Relaxed structures from a DFT study of C on O's site next to a vacancy of O in HfO2 (P21/c); at a 4-fold site of O and a 3-fold site of O

They can include metastable forms, forms that only their symmetry keeps from distorting, and reference structures, such as a clean host or a free molecule. Many lattices were held, and may come from another functional. Learned potentials proposed many of the starting structures, and made any amorphous part.

A supercell with the defect (1 C, 32 Hf and 62 O atoms, charge +4), relaxed in r2SCAN:
95
Lattice="1.7293 0 -10.4475 9.3624 0 5.2101 -5.1136 -10.3633 0.0068" pbc="T T T"
O -1.283 -8.721 -9.666
Hf -2.528 -10.096 -8.882
O -0.776 -6.055 -8.636
O 0.984 -9.018 -7.937
O 1.039 -3.864 -7.908
O 1.574 -1.339 -7.802
O 1.573 -6.486 -7.749
O -1.687 -9.545 -7.107
O 3.38 -4.308 -7.038
Hf 5.098 -5.399 -6.758
Hf -0.047 -5.397 -6.733
Hf 5.16 -0.136 -6.62
Hf 2.179 -7.943 -6.302
Hf 2.205 -2.799 -6.303
Hf 7.345 -2.809 -6.286
O 3.943 -6.952 -6.09
O 3.941 -1.686 -6.069
O -1.191 -6.932 -6.018
O 5.783 -3.938 -5.358
O 5.746 -9.313 -5.326
O 0.637 -9.102 -5.278
O 0.616 -3.925 -5.326
O 6.212 -6.503 -5.116
O 1.114 -6.443 -5.122
O 1.104 -1.256 -5.119
O 6.279 -1.253 -5.11
O -2.128 -8.726 -4.46
O 2.932 -8.635 -4.425
O 2.953 -3.474 -4.446
O 8.02 -3.451 -4.39
Hf -0.457 -7.563 -4.124
Hf 4.625 -7.555 -4.133
Hf 4.663 -2.389 -4.148
Hf 9.684 -2.446 -4.061
Hf -3.36 -10.149 -3.696
Hf 1.789 -10.147 -3.658
Hf 1.755 -4.974 -3.73
Hf 6.842 -5.023 -3.7
O -1.634 -6.08 -3.387
O 3.485 -6.041 -3.436
O 8.602 -0.867 -3.406
O 3.409 -0.987 -3.316
O 0.16 -3.874 -2.753
O 0.174 -9.043 -2.695
O 5.296 -9.016 -2.709
O 5.298 -3.853 -2.739
O 0.693 -6.515 -2.506
O 5.792 -6.524 -2.51
O 0.604 -1.326 -2.452
O 5.78 -1.331 -2.519
O -2.598 -9.47 -1.845
O 2.497 -9.502 -1.766
O 2.513 -4.264 -1.792
O 7.595 -4.342 -1.81
Hf 4.243 -0.147 -1.572
Hf -0.892 -5.427 -1.51
Hf 4.24 -5.408 -1.544
Hf 9.34 -0.206 -1.521
Hf 1.23 -2.871 -1.231
Hf 1.34 -7.958 -1.082
Hf 6.449 -7.997 -1.087
Hf 6.456 -2.813 -1.138
O 8.172 -1.754 -0.853
O -2.095 -6.91 -0.804
O 3.064 -6.899 -0.83
O 2.805 -1.575 -0.54
O -0.249 -9.08 -0.112
O 4.872 -9.09 -0.103
O -0.171 -3.87 -0.071
O 4.831 -3.911 -0.114
O 0.226 -6.409 0.108
O 5.395 -6.433 0.085
O 5.301 -1.241 0.058
C 1.906 -1.575 0.662
O 7.133 -3.444 0.793
O 2.038 -8.564 0.851
O 1.996 -3.054 0.918
Hf 8.866 -2.386 1.038
Hf -1.344 -7.545 1.078
Hf 3.797 -7.524 1.064
Hf 4.009 -2.466 1.119
Hf 0.837 -10.082 1.468
Hf 6.044 -5.011 1.535
Hf 0.855 -4.996 1.575
O 2.673 -5.887 1.704
O 7.648 -0.855 1.72
O 4.42 -9.019 2.486
O 4.514 -3.848 2.537
O 4.921 -6.523 2.709
O 4.782 -1.298 2.684
O 1.518 -9.526 3.395
O 6.794 -4.289 3.44
Hf 8.357 -0.123 3.538
Hf 5.567 -8.016 4.129
O 7.523 -1.73 4.483

A supercell with the defect (1 C, 32 Hf and 62 O atoms, charge +4), relaxed in HSE06:
95
Lattice="1.7293 0 -10.4475 9.3624 0 5.2101 -5.1136 -10.3633 0.0068" pbc="T T T"
O -1.274 -8.733 -9.681
Hf -2.521 -10.098 -8.889
O -0.787 -6.073 -8.614
O 0.995 -9.018 -7.938
O 1.044 -3.866 -7.912
O 1.566 -1.337 -7.803
O 1.564 -6.481 -7.739
O -1.678 -9.538 -7.125
O 3.39 -4.289 -7.056
Hf 5.093 -5.4 -6.759
Hf -0.052 -5.396 -6.731
Hf 5.157 -0.135 -6.614
Hf 2.184 -7.942 -6.297
Hf 2.21 -2.8 -6.302
Hf 7.346 -2.816 -6.286
O 3.929 -6.931 -6.067
O 3.931 -1.671 -6.05
O -1.204 -6.915 -5.998
O 5.794 -3.939 -5.366
O 5.763 -9.318 -5.334
O 0.647 -9.101 -5.283
O 0.627 -3.923 -5.331
O 6.201 -6.507 -5.108
O 1.103 -6.446 -5.113
O 1.094 -1.257 -5.116
O 6.271 -1.256 -5.105
O -2.118 -8.74 -4.478
O 2.962 -3.488 -4.46
O 2.945 -8.653 -4.442
O 8.033 -3.469 -4.412
Hf -0.463 -7.563 -4.123
Hf 4.619 -7.552 -4.128
Hf 4.657 -2.387 -4.146
Hf 9.679 -2.449 -4.061
Hf -3.353 -10.149 -3.699
Hf 1.794 -10.148 -3.657
Hf 1.757 -4.974 -3.728
Hf 6.845 -5.024 -3.699
O -1.646 -6.098 -3.367
O 3.474 -6.055 -3.417
O 8.587 -0.89 -3.386
O 3.403 -0.995 -3.303
O 0.17 -3.875 -2.758
O 0.183 -9.048 -2.699
O 5.31 -9.018 -2.718
O 5.308 -3.854 -2.746
O 0.68 -6.515 -2.497
O 5.782 -6.519 -2.503
O 0.595 -1.329 -2.451
O 5.771 -1.328 -2.513
O -2.587 -9.454 -1.863
O 2.511 -9.483 -1.787
O 2.517 -4.255 -1.805
O 7.608 -4.321 -1.83
Hf 4.243 -0.141 -1.574
Hf -0.897 -5.431 -1.507
Hf 4.235 -5.406 -1.543
Hf 9.339 -0.206 -1.524
Hf 1.232 -2.872 -1.236
Hf 1.346 -7.958 -1.081
Hf 6.453 -7.997 -1.088
Hf 6.46 -2.813 -1.139
O -2.108 -6.895 -0.783
O 3.055 -6.882 -0.811
O 8.159 -1.734 -0.833
O 2.794 -1.571 -0.535
O -0.238 -9.077 -0.117
O 4.885 -9.088 -0.112
O -0.161 -3.872 -0.075
O 4.838 -3.905 -0.121
O 0.213 -6.412 0.117
O 5.385 -6.433 0.092
O 5.291 -1.238 0.064
C 1.908 -1.585 0.654
O 2.051 -8.584 0.831
O 7.146 -3.466 0.772
O 2.002 -3.049 0.902
Hf 8.861 -2.385 1.036
Hf -1.351 -7.546 1.08
Hf 3.795 -7.523 1.063
Hf 4.006 -2.465 1.115
Hf 0.84 -10.079 1.468
Hf 6.05 -5.012 1.536
Hf 0.851 -5 1.582
O 2.657 -5.91 1.726
O 7.632 -0.876 1.742
O 4.43 -9.024 2.478
O 4.526 -3.849 2.526
O 4.909 -6.523 2.716
O 4.763 -1.298 2.688
O 1.536 -9.503 3.376
O 6.804 -4.275 3.424
Hf 8.357 -0.123 3.534
Hf 5.571 -8.018 4.13
O 7.523 -1.715 4.5

A supercell with the defect (1 C, 32 Hf and 62 O atoms, charge +4), relaxed in PBEsol:
95
Lattice="1.7293 0 -10.4475 9.3624 0 5.2101 -5.1136 -10.3633 0.0068" pbc="T T T"
O -1.278 -8.725 -9.668
Hf -2.527 -10.097 -8.886
O -0.778 -6.055 -8.634
O 0.988 -9.016 -7.932
O 1.04 -3.863 -7.907
O 1.572 -6.486 -7.75
O 1.574 -1.34 -7.799
O -1.686 -9.544 -7.109
O 3.385 -4.305 -7.04
Hf 5.101 -5.404 -6.756
Hf -0.046 -5.402 -6.733
Hf 5.161 -0.142 -6.621
Hf 2.177 -7.948 -6.301
Hf 2.203 -2.804 -6.303
Hf 7.346 -2.814 -6.284
O 3.938 -6.948 -6.084
O 3.938 -1.685 -6.064
O -1.194 -6.932 -6.017
O 5.787 -3.939 -5.355
O 5.746 -9.306 -5.326
O 0.638 -9.104 -5.277
O 0.617 -3.925 -5.326
O 6.212 -6.5 -5.118
O 1.112 -6.443 -5.123
O 1.103 -1.256 -5.122
O 6.278 -1.254 -5.109
O -2.126 -8.726 -4.462
O 2.933 -8.635 -4.428
O 2.955 -3.475 -4.446
O 8.025 -3.449 -4.388
Hf -0.455 -7.559 -4.124
Hf 4.627 -7.551 -4.132
Hf 4.665 -2.384 -4.147
Hf 9.693 -2.44 -4.065
Hf -3.361 -10.144 -3.698
Hf 1.788 -10.144 -3.659
Hf 1.752 -4.97 -3.73
Hf 6.84 -5.018 -3.7
O -1.638 -6.081 -3.386
O 3.482 -6.042 -3.432
O 8.605 -0.865 -3.409
O 3.406 -0.986 -3.314
O 0.155 -3.876 -2.755
O 0.174 -9.044 -2.693
O 5.297 -9.017 -2.709
O 5.298 -3.852 -2.736
O 0.691 -6.517 -2.508
O 5.791 -6.525 -2.512
O 0.604 -1.33 -2.462
O 5.779 -1.332 -2.519
O -2.596 -9.47 -1.847
O 2.501 -9.502 -1.77
O 2.512 -4.265 -1.795
O 7.595 -4.344 -1.81
Hf 4.245 -0.148 -1.573
Hf -0.892 -5.435 -1.51
Hf 4.241 -5.412 -1.544
Hf 9.345 -0.211 -1.524
Hf 1.222 -2.877 -1.236
Hf 1.338 -7.964 -1.083
Hf 6.448 -8.003 -1.09
Hf 6.454 -2.818 -1.137
O 8.169 -1.753 -0.854
O -2.099 -6.912 -0.802
O 3.06 -6.896 -0.826
O 2.795 -1.573 -0.532
O -0.249 -9.08 -0.111
O 4.873 -9.091 -0.103
O -0.172 -3.876 -0.07
O 4.831 -3.912 -0.11
O 0.226 -6.411 0.107
O 5.394 -6.432 0.083
O 5.297 -1.238 0.057
C 1.902 -1.583 0.66
O 2.041 -8.567 0.846
O 7.133 -3.441 0.793
O 1.991 -3.049 0.914
Hf 8.869 -2.38 1.037
Hf -1.342 -7.541 1.078
Hf 3.799 -7.52 1.063
Hf 4.013 -2.463 1.122
Hf 0.838 -10.078 1.469
Hf 6.041 -5.007 1.535
Hf 0.852 -4.995 1.577
O 2.67 -5.892 1.71
O 7.648 -0.854 1.72
O 4.423 -9.021 2.486
O 4.514 -3.848 2.541
O 4.919 -6.525 2.708
O 4.788 -1.299 2.687
O 1.527 -9.522 3.392
O 6.793 -4.293 3.439
Hf 8.362 -0.13 3.54
Hf 5.562 -8.022 4.13
O 7.516 -1.736 4.478

A supercell with the defect (1 C, 32 Hf and 62 O atoms, charge +4), relaxed in RPBE:
95
Lattice="1.7293 0 -10.4475 9.3624 0 5.2101 -5.1136 -10.3633 0.0068" pbc="T T T"
O -1.293 -8.71 -9.646
Hf 0.338 -2.437 -9.276
Hf -2.531 -10.105 -8.884
O -0.753 -6.021 -8.671
O 0.967 -9.019 -7.937
O 1.031 -3.862 -7.902
O 1.587 -6.498 -7.761
O 1.588 -1.348 -7.804
O -1.704 -9.567 -7.088
O 3.361 -4.351 -7.002
Hf 5.105 -5.401 -6.756
Hf -0.042 -5.399 -6.735
Hf 5.161 -0.142 -6.63
Hf 2.18 -7.948 -6.306
Hf 2.203 -2.802 -6.305
Hf 7.35 -2.803 -6.284
O -1.166 -6.968 -6.055
O 3.978 -7.006 -6.136
O 3.961 -1.717 -6.105
O 5.726 -9.317 -5.314
O 0.626 -9.109 -5.273
O 0.602 -3.929 -5.317
O 5.777 -3.941 -5.349
O 6.228 -6.497 -5.123
O 1.131 -6.438 -5.134
O 1.12 -1.254 -5.126
O 6.293 -1.25 -5.118
O -2.141 -8.704 -4.436
O 2.906 -8.594 -4.39
O 2.938 -3.45 -4.422
O 8.001 -3.409 -4.35
Hf 4.67 -2.39 -4.153
Hf -0.451 -7.561 -4.129
Hf 4.632 -7.56 -4.136
Hf -3.366 -10.148 -3.694
Hf 1.788 -10.147 -3.66
Hf 1.754 -4.972 -3.729
Hf 6.842 -5.02 -3.699
O 3.508 -6.01 -3.47
O 8.639 -0.818 -3.451
O -1.613 -6.045 -3.424
O 3.417 -0.974 -3.336
O 0.162 -9.036 -2.69
O 5.282 -9.015 -2.7
O 0.142 -3.868 -2.747
O 5.285 -3.847 -2.73
O 0.71 -6.516 -2.515
O 5.806 -6.531 -2.52
O 0.616 -1.324 -2.457
O 5.793 -1.334 -2.528
O -2.614 -9.494 -1.822
O 7.568 -4.384 -1.769
O 2.501 -4.275 -1.765
O 2.471 -9.543 -1.726
Hf 4.244 -0.15 -1.575
Hf -0.889 -5.428 -1.513
Hf 4.244 -5.408 -1.546
Hf 9.344 -0.205 -1.521
Hf 1.218 -2.868 -1.223
Hf 1.335 -7.959 -1.083
Hf 6.448 -7.999 -1.089
Hf 6.454 -2.813 -1.136
O 3.082 -6.93 -0.862
O 8.199 -1.794 -0.894
O -2.077 -6.938 -0.837
O 2.798 -1.578 -0.534
O -0.262 -9.084 -0.109
O 4.856 -9.093 -0.092
O -0.181 -3.876 -0.061
O 4.816 -3.916 -0.106
O 5.307 -1.24 0.048
O 0.242 -6.406 0.097
O 5.41 -6.428 0.075
C 1.894 -1.568 0.672
O 7.105 -3.398 0.832
O 2.01 -8.521 0.894
O 1.977 -3.038 0.96
Hf 8.872 -2.384 1.037
Hf -1.339 -7.545 1.074
Hf 3.797 -7.521 1.064
Hf 4.004 -2.465 1.125
Hf 0.836 -10.086 1.466
Hf 6.038 -5.008 1.533
Hf 0.861 -5 1.573
O 2.705 -5.841 1.665
O 7.68 -0.812 1.68
O 4.406 -9.011 2.496
O 4.5 -3.844 2.552
O 4.937 -6.525 2.7
O 4.803 -1.3 2.675
O 1.48 -9.586 3.439
O 6.775 -4.319 3.472
Hf 8.358 -0.126 3.544
Hf 5.561 -8.017 4.129
O 7.542 -1.768 4.448
